Relaxed crystal structures

HfRu2Se6 (P63/mcm), relaxed in r2SCAN+rVV10:
{"group": "P6_3/mcm", "cell": {"a": 5.856, "c": 13.236}, "sites": [["Hf", "2a", 0, 0, 0.25], ["Ru", "4c", "1/3", "2/3", 0.25], ["Se", "12k", 0.358, 0, 0.1271]]}

HfRu2Se6 (Pnnm), relaxed in r2SCAN+rVV10:
{"group": "Pnnm", "cell": {"a": 15.823, "b": 6.136, "c": 3.748}, "sites": [["Hf", "2a", 0, 0, 0], ["Ru", "4g", 0.3241, 0.9886, 0], ["Se", "4g", 0.0826, 0.3626, 0], ["Se", "4g", 0.3963, 0.3536, 0], ["Se", "4g", 0.2604, 0.6235, 0]]}

HfRu2Se6 (C2/m), relaxed in r2SCAN+rVV10:
{"group": "C2/m", "cell": {"a": 17.742, "b": 3.63, "c": 10.034, "beta": 141.89}, "sites": [["Hf", "2a", 0, 0, 0], ["Ru", "4i", 0.6855, 0, -0.003], ["Se", "4i", 0.9777, 0, 0.2328], ["Se", "4i", 0.3315, 0, 0.2584], ["Se", "4i", 0.6744, 0, 0.2533]]}

HfRu2Se6 (Pbca), relaxed in r2SCAN+rVV10:
{"group": "Pbca", "cell": {"a": 6.036, "b": 6.12, "c": 18.976}, "sites": [["Hf", "4a", 0, 0, 0], ["Ru", "8c", -0.0004, -0.0143, 0.3256], ["Se", "8c", 0.3735, 0.3569, 0.1342], ["Se", "8c", 0.3715, 0.359, 0.4443], ["Se", "8c", 0.3779, 0.3943, 0.7904]]}

HfRu2Se6 (Pm), relaxed in r2SCAN+rVV10:
{"group": "Pm", "cell": {"a": 64.916, "b": 3.763, "c": 6.006, "beta": 93.18}, "sites": [["Hf", "1a", 0, 0, 0], ["Hf", "1b", 0.0499, 0.5, 0.125], ["Hf", "1a", 0.1, 0, 0.172], ["Hf", "1b", 0.1503, 0.5, 0.2077], ["Hf", "1a", 0.2005, 0, 1.239], ["Hf", "1b", 0.2508, 0.5, 0.2735], ["Hf", "1a", 0.3009, 0, 0.3175], ["Hf", "1b", 0.3515, 0.5, 0.4379], ["Ru", "1a", 0.3937, 0, 0.6616], ["Ru", "1b", 0.4303, 0.5, 0.1756], ["Ru", "1a", 0.4684, 0, 0.699], ["Ru", "1b", 0.5058, 0.5, 0.221], ["Ru", "1a", 0.5434, 0, 0.7435], ["Ru", "1b", 0.5809, 0.5, 0.2658], ["Ru", "1a", 0.6184, 0, 0.7883], ["Ru", "1b", 0.6559, 0.5, 0.3107], ["Ru", "1a", 0.6935, 0, 0.8333], ["Ru", "1b", 0.731, 0.5, 0.3557], ["Ru", "1a", 0.7685, 0, 0.8784], ["Ru", "1b", 0.806, 0.5, 0.4009], ["Ru", "1a", 0.8436, 0, 0.9237], ["Ru", "1b", 0.881, 0.5, 0.4465], ["Ru", "1a", 0.9191, 0, 0.9689], ["Ru", "1b", 0.9555, 0.5, 0.4966], ["Se", "1a", 0.029, 0, 0.334], ["Se", "1b", 0.0821, 0.5, 0.4135], ["Se", "1b", 0.1167, 0.5, 0.9267], ["Se", "1a", 0.1667, 0, -0.0396], ["Se", "1a", 0.2335, 0, 0.5188], ["Se", "1b", 0.283, 0.5, 0.5598], ["Se", "1a", 0.3302, 0, 0.6367], ["Se", "1b", 0.3722, 0.5, 0.8099], ["Se", "1a", 0.9784, 0, 0.6218], ["Se", "1b", 0.0201, 0.5, 0.8015], ["Se", "1a", 0.0673, 0, -0.1163], ["Se", "1a", 0.133, 0, 0.4531], ["Se", "1b", 0.1834, -0.5, 0.4859], ["Se", "1b", 0.2171, 0.5, 0.9927], ["Se", "1a", 0.2679, 0, 1.0305], ["Se", "1b", 0.321, 0.5, 0.1069], ["Se", "1a", 0.4099, 0, 0.0287], ["Se", "1a", 0.3757, 0, 0.28], ["Se", "1b", 0.4464, 0.5, 0.8086], ["Se", "1b", 0.4146, 0.5, 0.5398], ["Se", "1a", 0.484, 0, 0.0812], ["Se", "1a", 0.4527, 0, 0.3168], ["Se", "1b", 0.5216, 0.5, 0.857], ["Se", "1b", 0.4902, 0.5, 0.5854], ["Se", "1a", 0.5591, 0, 0.1261], ["Se", "1a", 0.5277, 0, 0.3604], ["Se", "1b", 0.5966, 0.5, 0.9018], ["Se", "1b", 0.5652, 0.5, 0.63], ["Se", "1a", 0.6341, 0, 0.1711], ["Se", "1a", 0.6028, 0, 0.4053], ["Se", "1b", 0.6717, 0.5, -0.0532], ["Se", "1b", 0.6403, 0.5, 0.6749], ["Se", "1a", 0.7092, 0, 0.2161], ["Se", "1a", 0.6778, 0, 0.4503], ["Se", "1b", 0.7467, 0.5, -0.0082], ["Se", "1b", 0.7153, 0.5, 0.7199], ["Se", "1a", 0.7842, 0, 0.2612], ["Se", "1a", 0.7529, 0, 0.4954], ["Se", "1b", 0.8218, 0.5, 0.0369], ["Se", "1b", 0.7904, 0.5, 0.765], ["Se", "1a", 0.8593, 0, 0.3064], ["Se", "1a", 0.8279, 0, 0.5405], ["Se", "1b", 0.8968, 0.5, 0.0827], ["Se", "1b", 0.8655, 0.5, 0.8102], ["Se", "1a", 0.9345, 0, 0.3526], ["Se", "1a", 0.903, 0, 0.5841], ["Se", "1b", 0.9731, 0.5, 0.1379], ["Se", "1b", 0.9403, 0.5, 0.8496]]}

HfRu2Se6 (Pnnm), relaxed in r2SCAN+rVV10:
{"group": "Pnnm", "cell": {"a": 16.864, "b": 6.118, "c": 3.623}, "sites": [["Hf", "2a", 0, 0, 0], ["Ru", "4g", 0.1811, 0.9102, 0], ["Se", "4g", 0.4214, 0.259, 0], ["Se", "4g", 0.1156, 0.2729, 0], ["Se", "4g", 0.2409, 0.5416, 0]]}

HfRu2Se6 (Pnnm), relaxed in r2SCAN+rVV10:
{"group": "Pnnm", "cell": {"a": 16.566, "b": 5.994, "c": 3.684}, "sites": [["Hf", "2a", 0, 0, 0], ["Ru", "4g", 0.1779, 0.3363, 0], ["Se", "4g", 0.4325, 0.758, 0], ["Se", "4g", 0.1208, 0.718, 0], ["Se", "4g", 0.2379, 0.9589, 0]]}

HfRu2Se6 (P3m1), relaxed in r2SCAN+rVV10:
{"group": "P3m1", "cell": {"a": 10.441, "c": 6.234}, "sites": [["Hf", "3d", 0.1196, 0.8804, 0], ["Ru", "3d", 0.4259, 0.5741, 0.0038], ["Ru", "3d", 0.7568, 0.2432, 0.9533], ["Se", "1a", 0, 0, 0.7494], ["Se", "1b", "1/3", "2/3", 0.7291], ["Se", "1c", "2/3", "1/3", 0.6702], ["Se", "3d", 0.2274, 0.7726, 0.2779], ["Se", "3d", 0.5517, 0.4483, 0.1956], ["Se", "3d", 0.8712, 0.1288, 0.2375], ["Se", "6e", 0.0008, 0.3506, 0.7492]]}

HfRu2Se6 (Pmn21), relaxed in r2SCAN+rVV10:
{"group": "Pmn2_1", "cell": {"a": 3.762, "b": 32.661, "c": 5.965}, "sites": [["Hf", "2a", 0, 0.0503, 0], ["Hf", "2a", 0, 0.8472, 0.4936], ["Ru", "2a", 0, 0.2397, 0.4919], ["Ru", "2a", 0, 0.3882, 0.4911], ["Ru", "2a", 0, 0.5374, 0.4911], ["Ru", "2a", 0, 0.6868, 0.4918], ["Se", "2a", 0, 0.1172, 0.7477], ["Se", "2a", 0, 0.209, 0.8739], ["Se", "2a", 0, 0.2706, 0.1247], ["Se", "2a", 0, 0.3567, 0.8644], ["Se", "2a", 0, 0.4192, 0.1172], ["Se", "2a", 0, 0.5061, 0.8651], ["Se", "2a", 0, 0.5685, 0.1173], ["Se", "2a", 0, 0.6553, 0.8661], ["Se", "2a", 0, 0.7185, 0.1168], ["Se", "2a", 0, 0.8088, 0.8726], ["Se", "2a", 0, 0.9153, 0.749], ["Se", "2a", 0, 0.982, 0.2461]]}
